Relaxed point defects in Zr2AlN (P63/mmc)

Each is one defect in a periodic cell, named by the atoms that it adds and removes. Nearby atoms may have rearranged, and its site needn't be the most stable one. Unless it was free, the lattice is the bulk crystal's, which may come from another functional.

One interstitial He atom (Al6HeN6Zr12), relaxed in r2SCAN with the lattice free:
25
Lattice="-4.8647 -2.8086 0 4.8647 -2.8086 0 0 0 14.5639" pbc="T T T"
Zr -3.243 -3.718 1.256
Zr 0 -3.718 1.329
Zr 3.243 -3.719 1.256
He -0.001 -3.719 3.675
Al -2.513 -2.268 3.675
Al 2.512 -2.268 3.675
Al 0 -1.003 3.675
Zr 0 -3.718 6.02
Zr -3.243 -3.718 6.094
Zr 3.243 -3.719 6.094
N 0 -5.565 7.373
N -1.599 -2.795 7.373
N 1.598 -2.796 7.372
Zr -1.622 -4.655 8.635
Zr 1.622 -4.655 8.636
Zr 0 -1.846 8.636
Al -3.242 -3.719 10.957
Al -0.001 -3.719 10.957
Al 3.243 -3.717 10.957
Zr -1.622 -4.655 13.279
Zr 1.622 -4.655 13.278
Zr 0 -1.846 13.278
N 0 -5.565 14.541
N -1.599 -2.795 14.541
N 1.598 -2.796 14.541
